Relaxed structures from a DFT study of gaseous SnCl3Br; name: bromotrichlorotin

They can include metastable forms and fragments. An ion may have rearranged or come apart. Learned potentials proposed many of the starting structures.

The neutral form of SnCl3Br (1 Br, 3 Cl and 1 Sn atoms, singlet), relaxed in ωB97X-D3(BJ):
5
pbc="F F F"
Sn -0.001 0.006 -0.01
Cl -1.503 -0.953 -1.429
Cl 2.03 0.09 -1.04
Cl -0.679 2.133 0.45
Br 0.153 -1.275 2.029

The cation of SnCl3Br (1 Br, 3 Cl and 1 Sn atoms, charge +1, doublet), relaxed in ωB97X-D3(BJ):
5
pbc="F F F"
Sn -0.214 0.184 -0.202
Cl -1.232 -0.821 -1.91
Cl 2.084 -0.142 -0.101
Cl -0.914 2.178 0.503
Br 0.276 -1.4 1.709

The anion of SnCl3Br (1 Br, 3 Cl and 1 Sn atoms, charge -1, doublet), relaxed in ωB97X-D3(BJ):
5
pbc="F F F"
Sn -0.308 0.035 -0.086
Cl 1.101 -1.887 -0.184
Cl -0.511 0.542 -2.504
Cl 1.29 1.69 0.545
Br -1.572 -0.38 2.229
